Relaxed point defects in Ca3Sn2S3Se2 (I4/mmm)

Each is one defect in a periodic cell, named by the atoms that it adds and removes. Nearby atoms may have rearranged, and its site needn't be the most stable one. Unless it was free, the lattice is the bulk crystal's, which may come from another functional.

One S vacancy (Ca27S26Se18Sn18, charge +2), relaxed in r2SCAN+rVV10:
89
Lattice="12.3461 0 0 0 12.3461 0 6.173 6.173 14.567" pbc="T T T"
S 10.329 2.018 -0.001
Ca -0.001 8.231 0
Ca 3.956 8.392 -0.001
Ca 8.4 8.398 -0.001
Sn 6.175 2.051 2.938
Se 4.115 4.133 2.912
Se 8.212 4.136 2.932
Se 12.333 4.12 2.938
Sn 2.052 6.17 2.94
Sn 6.178 6.168 2.944
Sn 10.298 6.174 2.94
Se 4.111 8.236 2.932
Se 8.219 8.235 2.912
Se 12.34 8.243 2.942
Sn 6.18 10.294 2.937
Se 4.102 12.352 2.94
Se 8.226 12.359 2.94
Sn 2.051 2.049 2.971
Sn 10.304 2.044 2.957
Sn 2.047 10.298 2.959
Sn 10.301 10.296 2.964
Se 12.337 12.36 2.967
S 6.178 6.168 5.625
Ca 4.087 4.081 5.845
Ca 8.266 8.26 5.845
Ca 8.266 4.081 5.852
Ca 12.351 4.116 5.882
S 10.292 6.168 5.857
S 14.416 6.165 5.855
Ca 12.356 8.22 5.885
Ca 4.089 8.259 5.853
S 6.181 10.28 5.855
S 10.318 10.303 5.889
S 14.392 10.302 5.884
Ca 4.124 12.343 5.886
Ca 8.229 12.347 5.883
Ca 12.354 12.345 5.917
S 6.178 14.405 5.857
S 10.317 14.379 5.886
S 14.393 14.379 5.887
Ca 6.172 6.177 8.648
S 4.131 4.14 8.673
S 8.208 4.139 8.674
S 12.343 4.114 8.704
Ca 10.293 6.174 8.681
Ca 14.395 6.178 8.675
S 4.13 8.218 8.676
S 8.206 8.216 8.671
S 12.341 8.24 8.705
Ca 6.171 10.299 8.678
Ca 10.255 10.259 8.719
Ca 14.432 10.261 8.707
S 8.232 12.349 8.704
S 4.108 12.351 8.707
Ca 6.175 14.398 8.678
Ca 10.257 14.435 8.708
Ca 14.434 14.435 8.711
S 12.344 12.35 8.938
Se 6.19 6.16 11.596
Se 10.295 6.158 11.624
Se 14.42 6.164 11.621
Sn 8.225 8.221 11.593
Sn 12.341 8.221 11.622
Sn 16.475 8.217 11.604
Se 6.185 10.27 11.623
Se 14.41 10.279 11.63
Sn 8.227 12.341 11.623
Sn 12.343 12.347 11.618
Sn 16.472 12.345 11.626
Se 6.19 14.397 11.624
Se 10.311 14.381 11.631
Se 14.41 14.387 11.648
Sn 8.221 16.475 11.607
Sn 12.346 16.471 11.626
Sn 16.475 16.473 11.597
Se 10.307 10.282 11.654
S 8.189 8.186 14.564
S 12.351 8.289 14.565
Ca 10.122 10.119 14.565
Ca 14.568 10.126 14.564
Ca 6.172 10.289 14.564
S 8.292 12.348 14.564
S 16.4 12.344 14.563
S 12.347 16.398 14.564
S 8.194 16.499 14.565
S 16.506 16.503 14.565
Ca 6.173 18.516 14.565
Ca 10.292 18.515 14.562
Ca 14.407 18.516 14.565

One S vacancy (Ca27S26Se18Sn18, charge -2), relaxed in r2SCAN+rVV10:
89
Lattice="12.3461 0 0 0 12.3461 0 6.173 6.173 14.567" pbc="T T T"
S 10.36 2.057 0.004
S 2.081 6.2 -0.001
Ca 8.407 8.403 0
S 6.203 10.393 0
Sn 6.297 6.291 1.388
Se 7.98 7.976 2.836
Sn 6.187 2.131 2.891
Se 3.997 3.995 2.938
Se 8.258 4.142 2.929
Se 12.389 4.162 2.945
Sn 2.133 6.182 2.895
Sn 10.277 6.193 2.881
Se 4.146 8.252 2.932
Se 12.373 8.254 2.937
Sn 6.197 10.273 2.874
Se 12.209 12.204 2.941
Se 4.167 12.388 2.944
Se 8.256 12.371 2.936
Sn 2.062 2.06 2.953
Sn 10.277 2.101 2.956
Sn 2.108 10.271 2.965
Sn 10.265 10.261 2.958
Ca 8.162 8.157 5.833
S 10.258 10.245 5.847
Ca 4.135 4.128 5.867
Ca 8.188 4.144 5.857
Ca 12.344 4.109 5.88
S 6.15 6.142 5.945
S 10.289 6.166 5.861
S 14.402 6.161 5.871
Ca 4.154 8.18 5.858
Ca 12.348 8.215 5.872
S 6.18 10.277 5.865
S 14.419 10.263 5.865
Ca 4.12 12.336 5.879
Ca 8.226 12.341 5.873
Ca 12.331 12.325 5.867
S 6.173 14.392 5.869
S 10.277 14.406 5.869
S 14.403 14.391 5.878
S 12.316 12.322 8.613
S 4.073 4.083 8.71
S 8.234 4.104 8.692
S 12.34 4.115 8.698
Ca 6.153 6.157 8.692
Ca 10.28 6.172 8.681
Ca 14.389 6.175 8.688
S 4.093 8.246 8.697
S 8.218 8.229 8.68
S 12.333 8.229 8.689
Ca 6.166 10.292 8.683
Ca 10.303 10.309 8.691
Ca 14.355 10.328 8.703
S 8.221 12.345 8.691
S 4.106 12.351 8.695
Ca 14.329 14.332 8.734
Ca 6.17 14.397 8.688
Ca 10.32 14.362 8.704
Se 6.03 6.027 11.619
Se 10.34 6.211 11.616
Se 14.43 6.195 11.624
Sn 8.234 8.231 11.61
Sn 16.444 8.279 11.592
Se 10.171 10.164 11.618
Se 6.22 10.336 11.618
Se 14.428 10.311 11.628
Se 6.202 14.422 11.625
Se 10.315 14.427 11.63
Sn 8.278 16.443 11.603
Sn 16.433 16.43 11.601
Sn 12.354 8.303 11.663
Sn 8.308 12.356 11.667
Sn 16.442 12.367 11.691
Se 14.136 14.131 11.739
Sn 12.368 16.44 11.684
Sn 12.461 12.456 13.232
Ca 6.193 6.189 14.563
Ca 10.31 6.216 14.563
Ca 14.443 6.222 14.563
S 8.235 8.23 14.562
S 12.377 8.249 14.564
Ca 10.247 10.243 14.562
Ca 14.556 10.215 14.562
Ca 6.222 10.305 14.564
S 16.571 12.371 14.564
Ca 6.227 14.439 14.564
Ca 10.22 14.552 14.562
S 8.234 16.528 14.56
S 16.526 16.521 14.563

One S vacancy (Ca27S26Se18Sn18, charge +1, atomic moments summing to 0.4 μB), relaxed in r2SCAN+rVV10:
89
Lattice="12.3461 0 0 0 12.3461 0 6.173 6.173 14.567" pbc="T T T"
S 10.3 2.047 -0.001
Ca 4.023 4.02 -0.001
Ca 0.003 8.226 0
Ca 4.03 8.316 -0.001
S 10.303 10.3 -0.001
Sn 6.178 6.169 2.831
Sn 10.304 2.047 2.948
Sn 6.177 2.058 2.925
Se 4.11 4.126 2.924
Se 8.221 4.126 2.937
Se 12.338 4.124 2.941
Sn 2.06 6.172 2.922
Sn 10.291 6.17 2.925
Se 4.105 8.239 2.934
Se 8.225 8.239 2.924
Se 12.339 8.238 2.944
Sn 6.174 10.286 2.922
Se 4.108 12.353 2.943
Se 8.223 12.354 2.941
Sn 2.051 2.048 2.955
Sn 2.051 10.296 2.955
Sn 10.303 10.296 2.955
Se 12.34 12.356 2.96
S 6.178 6.175 5.728
S 14.412 6.168 5.85
S 6.183 10.281 5.85
S 6.181 14.4 5.85
Ca 4.112 4.103 5.866
Ca 8.247 4.102 5.868
Ca 12.348 4.116 5.889
S 10.292 6.17 5.852
Ca 4.111 8.239 5.867
Ca 8.247 8.24 5.866
Ca 12.35 8.224 5.891
S 10.302 10.291 5.87
S 14.402 10.29 5.87
Ca 4.125 12.34 5.891
Ca 8.232 12.343 5.89
Ca 12.349 12.342 5.919
S 10.301 14.39 5.87
S 14.403 14.391 5.867
Ca 6.174 6.176 8.646
S 4.12 4.126 8.694
S 8.222 4.127 8.691
S 12.343 4.118 8.71
Ca 10.292 6.174 8.672
Ca 14.398 6.178 8.671
S 4.121 8.228 8.691
S 8.223 8.227 8.691
S 12.34 8.238 8.711
Ca 6.173 10.294 8.67
Ca 10.276 10.279 8.695
Ca 14.412 10.279 8.694
S 4.111 12.35 8.711
S 8.231 12.348 8.71
Ca 6.176 14.401 8.671
Ca 10.276 14.416 8.692
Ca 14.412 14.415 8.694
S 12.346 12.343 8.835
Se 6.185 6.163 11.603
Se 10.3 6.163 11.621
Se 14.415 6.163 11.62
Sn 8.222 8.22 11.608
Sn 12.347 8.229 11.64
Sn 16.472 8.22 11.607
Se 6.184 10.278 11.619
Se 10.299 10.278 11.638
Se 14.417 10.276 11.629
Sn 8.232 12.346 11.637
Sn 16.463 12.345 11.642
Se 6.186 14.394 11.622
Se 10.301 14.392 11.626
Se 14.414 14.394 11.637
Sn 8.22 16.474 11.616
Sn 12.345 16.462 11.637
Sn 16.473 16.473 11.608
Sn 12.344 12.348 11.73
Ca 6.175 6.172 14.565
Ca 14.403 6.174 14.564
S 8.219 8.217 14.563
S 12.348 8.254 14.565
Ca 14.493 10.2 14.565
Ca 6.172 10.291 14.565
S 8.257 12.345 14.563
S 16.438 12.346 14.565
Ca 14.499 14.497 14.564
S 12.348 16.435 14.564
S 8.223 16.47 14.564
Ca 10.293 18.517 14.564

One S vacancy (Ca27S26Se18Sn18, charge -1, atomic moments summing to 0.5 μB), loosely relaxed in r2SCAN+rVV10:
89
Lattice="12.3461 0 0 0 12.3461 0 6.173 6.173 14.567" pbc="T T T"
S 10.353 2.054 0.002
Ca 8.419 8.41 -0.001
S 6.2 10.363 0
Sn 6.278 6.259 1.437
Se 7.984 7.989 2.793
Sn 6.187 2.113 2.898
Se 4.056 4.06 2.901
Se 8.228 4.147 2.93
Se 12.373 4.144 2.946
Sn 2.115 6.177 2.898
Sn 10.286 6.179 2.888
Se 4.143 8.229 2.934
Se 12.359 8.257 2.941
Sn 6.184 10.28 2.883
Se 12.24 12.245 2.943
Se 4.14 12.382 2.944
Se 8.251 12.365 2.939
Sn 2.079 2.076 2.972
Sn 10.273 2.099 2.972
Sn 2.104 10.269 2.981
Sn 10.279 10.273 2.979
Ca 8.165 8.16 5.837
S 10.259 10.248 5.848
Ca 4.147 4.138 5.862
Ca 8.187 4.144 5.862
Ca 12.343 4.111 5.887
S 6.158 6.153 5.928
S 10.284 6.17 5.854
S 14.406 6.16 5.862
Ca 4.154 8.181 5.865
Ca 12.349 8.216 5.882
S 6.182 10.273 5.856
S 14.421 10.263 5.861
Ca 4.123 12.334 5.885
Ca 8.225 12.34 5.881
Ca 12.335 12.327 5.879
S 6.172 14.394 5.859
S 10.275 14.406 5.864
S 14.414 14.401 5.869
S 12.324 12.327 8.632
S 4.076 4.084 8.712
S 8.238 4.103 8.696
S 12.342 4.112 8.708
Ca 6.158 6.161 8.681
Ca 10.285 6.171 8.674
Ca 14.389 6.178 8.681
S 4.094 8.248 8.698
S 8.233 8.239 8.691
S 12.33 8.232 8.699
Ca 6.167 10.292 8.675
Ca 10.315 10.319 8.698
Ca 14.354 10.325 8.696
S 8.225 12.34 8.7
S 4.102 12.351 8.705
Ca 14.33 14.334 8.727
Ca 6.172 14.395 8.679
Ca 10.321 14.36 8.698
Se 6.063 6.057 11.617
Se 10.318 6.196 11.615
Se 14.431 6.181 11.621
Sn 8.245 8.244 11.592
Sn 16.44 8.271 11.576
Se 6.209 10.31 11.617
Se 14.403 10.312 11.629
Se 6.193 14.42 11.622
Se 10.317 14.402 11.629
Sn 8.273 16.438 11.587
Sn 16.442 16.443 11.582
Sn 12.351 8.281 11.66
Se 10.23 10.219 11.655
Sn 8.287 12.357 11.662
Sn 16.452 12.356 11.682
Sn 12.353 16.451 11.674
Se 14.149 14.14 11.779
Sn 12.445 12.437 13.168
Ca 6.195 6.191 14.564
Ca 10.308 6.207 14.563
Ca 14.438 6.216 14.563
S 8.241 8.237 14.564
S 12.372 8.254 14.564
Ca 10.221 10.22 14.562
Ca 14.559 10.201 14.564
Ca 6.212 10.304 14.565
S 8.256 12.368 14.565
S 16.545 12.369 14.565
Ca 6.222 14.434 14.564
Ca 10.205 14.55 14.562
S 8.231 16.521 14.561
S 16.523 16.518 14.565

One S vacancy (Ca27S26Se18Sn18, charge -3, atomic moments summing to 0.6 μB), loosely relaxed in r2SCAN+rVV10:
89
Lattice="12.3461 0 0 0 12.3461 0 6.173 6.173 14.567" pbc="T T T"
S 2.041 2.038 0.001
S 6.176 2.003 0
S 10.318 2.028 0.003
S 2.006 6.173 0.001
S 10.342 6.171 0.002
S 2.031 10.316 -0.001
S 6.174 10.339 0.002
S 10.309 10.306 0.001
Sn 6.176 6.173 1.556
Sn 2.083 2.078 2.928
Sn 6.165 2.103 2.873
Sn 10.273 2.075 2.949
Se 4.097 4.108 2.918
Se 8.235 4.112 2.933
Se 12.35 4.143 2.939
Sn 2.109 6.157 2.873
Sn 10.244 6.182 2.875
Se 4.111 8.236 2.934
Se 12.327 8.217 2.94
Se 8.252 8.264 2.916
Sn 6.19 10.239 2.877
Sn 10.272 10.268 2.927
Se 8.203 12.342 2.939
Se 4.129 12.365 2.939
Se 12.354 12.354 2.94
Sn 2.078 10.27 2.953
Ca 8.196 8.186 5.849
Ca 12.35 4.113 5.872
Ca 4.159 4.15 5.851
Ca 8.193 4.151 5.854
S 6.178 6.169 5.936
S 10.296 6.167 5.87
S 14.409 6.165 5.869
Ca 4.162 8.184 5.853
Ca 12.349 8.223 5.872
S 6.182 10.283 5.871
S 10.283 10.268 5.864
S 14.425 10.266 5.864
Ca 4.124 12.339 5.872
Ca 8.236 12.339 5.873
Ca 12.35 12.34 5.863
S 6.18 14.394 5.868
S 10.281 14.411 5.866
S 14.424 14.41 5.862
S 12.345 12.349 8.609
S 4.102 4.111 8.687
S 8.241 4.107 8.686
S 12.342 4.123 8.687
Ca 6.173 6.177 8.693
Ca 10.288 6.177 8.687
Ca 14.397 6.177 8.687
S 8.239 8.247 8.688
S 12.34 8.234 8.686
S 4.098 8.25 8.687
Ca 6.173 10.294 8.688
Ca 10.328 10.332 8.699
Ca 14.359 10.335 8.704
S 8.226 12.349 8.687
S 4.115 12.351 8.685
Ca 6.172 14.404 8.686
Ca 10.331 14.365 8.705
Ca 14.364 14.369 8.699
Se 14.385 6.147 11.618
Se 6.178 6.175 11.613
Se 10.325 6.175 11.617
Sn 8.257 8.256 11.619
Sn 16.44 8.251 11.595
Se 6.197 10.305 11.617
Se 10.273 10.256 11.61
Se 14.405 10.284 11.615
Se 6.169 14.365 11.617
Se 10.289 14.401 11.616
Se 14.445 14.429 11.61
Sn 8.253 16.438 11.6
Sn 16.439 16.437 11.615
Sn 12.329 8.293 11.675
Sn 8.293 12.331 11.677
Sn 16.395 12.362 11.674
Sn 12.358 16.396 11.676
Sn 12.348 12.345 13.431
Ca 10.212 10.209 14.549
Ca 14.485 14.483 14.549
Ca 6.174 6.172 14.557
Ca 10.286 6.172 14.559
Ca 14.411 6.171 14.56
Ca 14.498 10.194 14.554
Ca 6.175 10.283 14.559
Ca 6.173 14.407 14.561
Ca 10.198 14.495 14.553

One Se vacancy (Ca27S27Se17Sn18, charge +2), relaxed in r2SCAN+rVV10:
89
Lattice="12.3461 0 0 0 12.3461 0 6.173 6.173 14.567" pbc="T T T"
S 6.171 2.065 0.03
S 2.065 6.168 0.03
S 10.28 6.175 0.031
S 6.177 10.28 0.031
S 2.037 2.037 0.077
S 10.299 2.047 0.071
S 6.174 6.173 0.113
S 2.05 10.296 0.067
S 10.308 10.308 0.08
Sn 1.949 1.941 2.854
Sn 6.155 2.019 2.889
Sn 10.369 1.979 2.874
Se 3.92 3.938 2.943
Se 8.327 4.021 2.938
Se 12.381 4.136 2.935
Sn 2.017 6.164 2.889
Sn 6.171 6.177 2.858
Sn 10.331 6.19 2.889
Se 12.304 8.223 2.937
Se 4.016 8.328 2.937
Se 8.408 8.426 2.942
Sn 6.182 10.329 2.89
Sn 1.975 10.373 2.879
Sn 10.404 10.402 2.854
Se 8.208 12.31 2.937
Se 4.125 12.39 2.937
S 6.177 6.171 5.836
Ca 4.104 4.1 5.901
Ca 8.239 4.11 5.905
Ca 12.348 4.121 5.906
S 10.286 6.172 5.869
S 14.415 6.168 5.866
Ca 4.113 8.233 5.9
Ca 8.248 8.242 5.902
Ca 12.346 8.221 5.903
S 6.181 10.274 5.868
S 10.308 10.299 5.875
S 14.399 10.289 5.869
Ca 4.125 12.34 5.902
Ca 8.227 12.338 5.905
Ca 12.35 12.342 5.938
S 6.178 14.404 5.869
S 10.3 14.389 5.868
S 14.393 14.383 5.874
S 4.112 4.119 8.74
S 8.227 4.121 8.738
S 12.338 4.113 8.732
Ca 6.171 6.177 8.661
Ca 10.303 6.172 8.682
Ca 14.381 6.178 8.681
S 4.113 8.234 8.734
S 8.228 8.233 8.74
S 12.337 8.241 8.73
Ca 6.171 10.308 8.683
Ca 10.281 10.289 8.695
Ca 14.404 10.284 8.694
S 4.105 12.35 8.729
S 8.233 12.349 8.73
S 12.341 12.345 8.749
Ca 6.176 14.388 8.686
Ca 10.279 14.41 8.696
Ca 14.398 14.407 8.697
Se 6.176 6.164 11.594
Se 10.291 6.163 11.615
Se 14.414 6.164 11.613
Sn 8.231 8.235 11.561
Sn 12.344 8.227 11.618
Sn 16.453 8.236 11.576
Se 6.179 10.279 11.613
Se 10.297 10.285 11.625
Se 14.407 10.289 11.622
Sn 8.223 12.348 11.618
Sn 12.346 12.35 11.601
Sn 16.467 12.351 11.618
Se 6.181 14.399 11.616
Se 10.296 14.395 11.624
Se 14.408 14.392 11.626
Sn 8.232 16.451 11.576
Sn 12.346 16.463 11.617
Sn 16.453 16.452 11.558
Ca 6.174 6.17 14.495
Ca 6.17 10.303 14.548
Ca 14.413 10.278 14.55
Ca 10.305 6.17 14.552
Ca 14.389 6.176 14.55
Ca 10.273 10.271 14.556
Ca 6.176 14.387 14.551
Ca 10.279 14.413 14.552
Ca 14.421 14.42 14.552

One Se vacancy (Ca27S27Se17Sn18, charge +1, atomic moments summing to 0.5 μB), relaxed in r2SCAN+rVV10:
89
Lattice="12.3461 0 0 0 12.3461 0 6.173 6.173 14.567" pbc="T T T"
S 10.297 2.048 0.032
S 6.169 2.06 0.017
Ca 8.233 4.112 0.001
S 2.06 6.171 0.018
S 10.285 6.177 0.018
S 2.047 10.299 0.028
S 6.175 10.286 0.019
S 2.043 2.044 0.052
S 6.172 6.175 0.056
S 10.3 10.3 0.054
Sn 1.944 1.948 2.873
Sn 10.423 1.923 2.875
Sn 6.173 2.044 2.894
Se 3.98 3.997 2.94
Se 8.312 4.035 2.937
Se 12.384 4.133 2.937
Sn 2.04 6.164 2.893
Sn 6.175 6.174 2.881
Sn 10.305 6.174 2.892
Se 12.286 8.228 2.938
Se 4.047 8.3 2.934
Se 8.347 8.363 2.939
Sn 6.183 10.306 2.891
Sn 1.914 10.429 2.889
Sn 10.399 10.4 2.871
Se 8.214 12.307 2.937
Se 4.117 12.406 2.937
S 6.178 6.171 5.849
Ca 4.113 4.107 5.889
Ca 8.236 4.11 5.882
Ca 12.348 4.114 5.893
S 10.291 6.171 5.869
S 14.41 6.169 5.866
Ca 4.116 8.232 5.884
Ca 8.24 8.235 5.889
Ca 12.347 8.227 5.895
S 6.18 10.281 5.866
S 10.303 10.294 5.876
S 14.398 10.292 5.872
Ca 4.12 12.341 5.895
Ca 8.232 12.34 5.894
Ca 12.347 12.343 5.887
S 6.178 14.399 5.867
S 10.3 14.389 5.876
S 14.397 14.387 5.874
S 4.11 4.119 8.731
S 8.226 4.121 8.719
S 12.341 4.117 8.722
Ca 6.17 6.178 8.667
Ca 10.296 6.173 8.683
Ca 14.389 6.181 8.681
S 4.112 8.235 8.721
S 8.227 8.235 8.729
S 12.338 8.238 8.721
Ca 6.168 10.3 8.679
Ca 10.285 10.29 8.694
Ca 14.402 10.286 8.69
S 4.108 12.349 8.722
S 8.229 12.347 8.72
S 12.343 12.345 8.716
Ca 6.175 14.394 8.682
Ca 10.281 14.408 8.695
Ca 14.399 14.404 8.694
Se 6.181 6.162 11.626
Se 10.297 6.163 11.619
Se 14.41 6.164 11.619
Sn 8.235 8.233 11.59
Sn 12.343 8.232 11.629
Sn 16.454 8.235 11.601
Se 6.182 10.281 11.617
Se 10.298 10.282 11.627
Se 14.41 10.282 11.627
Sn 8.233 12.348 11.63
Sn 12.342 12.348 11.636
Sn 16.46 12.349 11.63
Se 6.183 14.395 11.62
Se 10.299 14.393 11.629
Se 14.408 14.393 11.629
Sn 8.236 16.456 11.606
Sn 12.342 16.459 11.629
Sn 16.455 16.455 11.591
Ca 10.295 6.17 14.557
Ca 14.394 6.175 14.559
Ca 6.17 10.297 14.56
Ca 10.283 10.284 14.565
Ca 6.175 14.397 14.558
Ca 10.284 14.408 14.564
Ca 14.408 14.41 14.564
Ca 6.173 18.515 14.564

One Se vacancy (Ca27S27Se17Sn18, charge -1, atomic moments summing to 0.5 μB), relaxed in r2SCAN+rVV10:
89
Lattice="12.3461 0 0 0 12.3461 0 6.173 6.173 14.567" pbc="T T T"
Ca 4.103 4.104 0.036
Ca 8.237 4.107 0.022
Ca 12.346 4.112 0.012
Ca 4.107 8.238 0.024
Ca 8.24 8.241 0.035
Ca 12.346 8.236 0.014
Ca 4.109 12.346 0.014
Ca 8.234 12.345 0.012
Ca 12.348 12.342 0.132
Sn 1.845 1.838 2.929
Sn 10.453 1.89 2.932
Sn 6.141 2.077 2.92
Se 8.316 4.03 2.934
Se 4.06 4.09 2.941
Se 12.376 4.137 2.938
Sn 2.084 6.137 2.923
Sn 6.175 6.173 2.94
Sn 10.267 6.204 2.917
Se 12.285 8.24 2.939
Se 4.057 8.289 2.932
Se 8.254 8.284 2.94
Sn 6.208 10.26 2.921
Sn 1.884 10.46 2.948
Sn 10.508 10.501 2.92
Se 8.209 12.314 2.938
Se 4.105 12.405 2.94
Ca 4.108 4.104 5.848
Ca 4.111 8.237 5.849
Ca 8.244 8.24 5.847
S 10.312 10.302 5.845
S 14.392 10.299 5.846
Ca 12.345 12.346 5.78
S 10.304 14.388 5.844
S 14.391 14.381 5.844
Ca 8.24 4.108 5.854
Ca 12.35 4.11 5.866
S 6.179 6.168 5.856
S 10.296 6.168 5.851
S 14.405 6.17 5.851
Ca 12.344 8.233 5.865
S 6.178 10.286 5.851
Ca 4.115 12.345 5.866
Ca 8.237 12.339 5.865
S 6.179 14.395 5.851
S 12.343 12.348 8.636
S 4.106 4.117 8.687
S 8.229 4.117 8.681
S 12.338 4.121 8.692
Ca 6.171 6.177 8.686
Ca 10.282 6.176 8.673
Ca 14.4 6.176 8.672
S 4.107 8.239 8.684
S 8.229 8.241 8.686
S 12.34 8.234 8.692
Ca 6.171 10.289 8.673
Ca 10.299 10.304 8.667
Ca 14.388 10.303 8.67
S 4.113 12.349 8.693
S 8.224 12.351 8.692
Ca 6.171 14.407 8.673
Ca 10.296 14.395 8.669
Ca 14.387 14.392 8.666
Se 10.3 6.163 11.632
Se 14.413 6.163 11.631
Se 6.184 10.278 11.631
Se 10.294 10.273 11.64
Se 14.418 10.274 11.635
Se 6.184 14.391 11.632
Se 10.297 14.394 11.637
Se 14.416 14.395 11.639
Se 6.182 6.161 11.686
Sn 8.221 8.221 11.691
Sn 12.343 8.235 11.675
Sn 16.468 8.225 11.682
Sn 8.234 12.342 11.677
Sn 12.344 12.346 11.702
Sn 16.458 12.346 11.674
Sn 8.223 16.469 11.685
Sn 12.346 16.458 11.676
Sn 16.47 16.469 11.685
S 16.478 8.214 14.548
S 12.345 12.346 14.521
S 8.212 16.48 14.539
S 8.209 8.211 14.553
S 12.344 8.228 14.554
S 8.228 12.346 14.553
S 16.463 12.347 14.555
S 12.345 16.463 14.553
S 16.48 16.481 14.553

One Ca vacancy (Ca26S27Se18Sn18, charge -2), relaxed in r2SCAN+rVV10:
89
Lattice="12.3461 0 0 0 12.3461 0 6.173 6.173 14.567" pbc="T T T"
Ca 8.288 -0.001 0
S 6.173 2.048 -0.001
S 10.195 2.151 0.003
Ca 0 4.058 0.002
Ca 4.132 4.133 -0.001
Ca 8.208 4.137 -0.001
S 2.047 6.175 0
S 6.172 6.175 0
S 10.296 6.174 -0.001
Ca 4.135 8.212 0
Ca 8.212 8.215 -0.001
Ca 12.343 8.291 -0.001
S 6.171 10.3 0
Sn 2.02 2.024 2.801
Sn 10.335 2.014 2.775
Sn 2.01 10.335 2.762
Sn 10.324 10.325 2.79
Sn 6.175 2.064 2.885
Se 4.098 4.124 2.94
Se 8.219 4.127 2.939
Se 12.336 4.13 2.928
Sn 2.062 6.176 2.885
Sn 6.172 6.175 2.935
Sn 10.284 6.173 2.884
Se 4.103 8.244 2.94
Se 8.226 8.25 2.94
Se 12.331 8.242 2.925
Sn 6.171 10.283 2.885
Se 4.101 12.359 2.924
Se 8.218 12.358 2.928
Se 12.337 12.358 2.904
Ca 4.113 4.108 5.878
Ca 8.244 4.104 5.876
Ca 12.345 4.1 5.878
S 6.178 6.173 5.851
S 10.299 6.172 5.862
S 14.401 6.172 5.863
Ca 4.108 8.242 5.877
Ca 8.242 8.238 5.877
Ca 12.349 8.247 5.875
S 6.18 10.291 5.862
S 10.291 10.284 5.88
S 14.405 10.285 5.885
Ca 4.104 12.339 5.876
Ca 8.25 12.343 5.878
Ca 12.347 12.34 5.861
S 6.18 14.391 5.86
S 10.293 14.397 5.885
S 14.407 14.399 5.876
S 4.11 4.122 8.684
S 8.224 4.124 8.686
S 12.337 4.13 8.704
Ca 6.17 6.181 8.706
Ca 10.265 6.181 8.688
Ca 14.414 6.18 8.69
S 4.112 8.236 8.685
S 8.225 8.238 8.68
S 12.336 8.23 8.702
Ca 6.17 10.274 8.689
Ca 10.273 10.282 8.688
Ca 14.409 10.281 8.691
S 12.338 12.349 8.715
S 4.117 12.351 8.703
S 8.217 12.35 8.705
Ca 6.169 14.424 8.686
Ca 10.274 14.417 8.692
Ca 14.407 14.416 8.688
Se 10.301 6.165 11.637
Se 14.411 6.161 11.642
Se 6.183 10.278 11.641
Se 10.291 10.272 11.625
Se 14.413 10.279 11.627
Sn 12.344 12.346 11.631
Se 6.183 14.394 11.638
Se 10.296 14.394 11.627
Se 14.416 14.398 11.627
Se 6.179 6.165 11.666
Sn 12.345 8.239 11.682
Sn 8.235 12.348 11.684
Sn 16.452 12.346 11.682
Sn 12.341 16.457 11.682
Sn 8.195 8.197 11.79
Sn 16.503 8.187 11.795
Sn 8.185 16.509 11.783
Sn 16.494 16.497 11.78
Ca 10.227 6.176 14.565
S 8.317 8.321 14.564
S 8.321 16.37 14.565
S 16.371 16.374 14.565

One Sn vacancy (Ca27S27Se18Sn17, charge -2), relaxed in r2SCAN+rVV10:
89
Lattice="12.3461 0 0 0 12.3461 0 6.173 6.173 14.567" pbc="T T T"
S 2.068 2.067 0.008
S 6.17 2.057 0.019
S 10.275 2.068 0.019
S 2.057 6.168 0.017
S 10.284 6.174 0.019
S 2.068 10.274 0.018
S 6.175 10.285 0.018
S 10.275 10.274 0.01
S 6.17 6.174 0.153
Sn 6.171 6.17 2.82
Sn 2.06 2.059 2.881
Sn 6.172 2.064 2.883
Sn 10.285 2.059 2.883
Se 4.102 4.119 2.933
Se 8.226 4.117 2.929
Se 12.336 4.127 2.928
Sn 2.064 6.169 2.885
Sn 10.28 6.173 2.883
Se 4.102 8.241 2.927
Se 8.225 8.241 2.932
Se 12.336 8.233 2.929
Sn 2.06 10.283 2.888
Sn 6.175 10.279 2.884
Sn 10.286 10.285 2.877
Se 4.111 12.353 2.927
Se 8.217 12.353 2.928
Se 12.338 12.354 2.895
Ca 4.13 4.122 5.899
Ca 8.224 4.121 5.897
Ca 12.347 4.108 5.883
S 10.294 6.169 5.877
S 14.407 6.169 5.875
Ca 4.132 8.214 5.896
Ca 8.222 8.216 5.898
Ca 12.347 8.232 5.883
S 6.18 10.282 5.876
S 10.278 10.269 5.854
S 14.422 10.267 5.856
Ca 4.115 12.34 5.882
Ca 8.239 12.34 5.883
Ca 12.347 12.339 5.853
S 6.18 14.394 5.876
S 10.279 14.41 5.857
S 14.42 14.41 5.851
S 6.179 6.168 5.969
S 12.343 12.345 8.587
S 4.094 4.102 8.717
S 8.245 4.102 8.71
S 12.341 4.123 8.699
Ca 6.173 6.176 8.747
Ca 10.284 6.175 8.702
Ca 14.399 6.178 8.703
S 12.336 8.233 8.698
S 4.095 8.251 8.71
S 8.245 8.252 8.715
Ca 6.17 10.29 8.702
Ca 10.336 10.342 8.709
Ca 14.349 10.34 8.715
S 4.113 12.35 8.698
S 8.225 12.346 8.698
Ca 6.173 14.403 8.702
Ca 10.337 14.354 8.717
Ca 14.348 14.355 8.707
Se 14.379 6.144 11.626
Se 6.172 6.168 11.636
Se 10.331 6.176 11.624
Sn 8.284 8.283 11.641
Sn 12.324 8.314 11.632
Sn 16.414 8.274 11.626
Se 6.199 10.311 11.625
Se 10.336 10.319 11.627
Se 14.346 10.343 11.632
Sn 8.31 12.33 11.637
Sn 16.375 12.365 11.634
Se 10.352 14.337 11.634
Se 6.166 14.358 11.625
Se 14.37 14.353 11.627
Sn 8.278 16.409 11.627
Sn 12.361 16.376 11.634
Sn 16.404 16.403 11.638
Ca 6.17 6.17 14.524
Ca 10.289 6.168 14.547
Ca 14.402 6.174 14.548
Ca 6.168 10.288 14.548
Ca 10.318 10.318 14.536
Ca 14.369 10.318 14.53
Ca 6.173 14.401 14.547
Ca 10.316 14.371 14.53
Ca 14.369 14.37 14.534
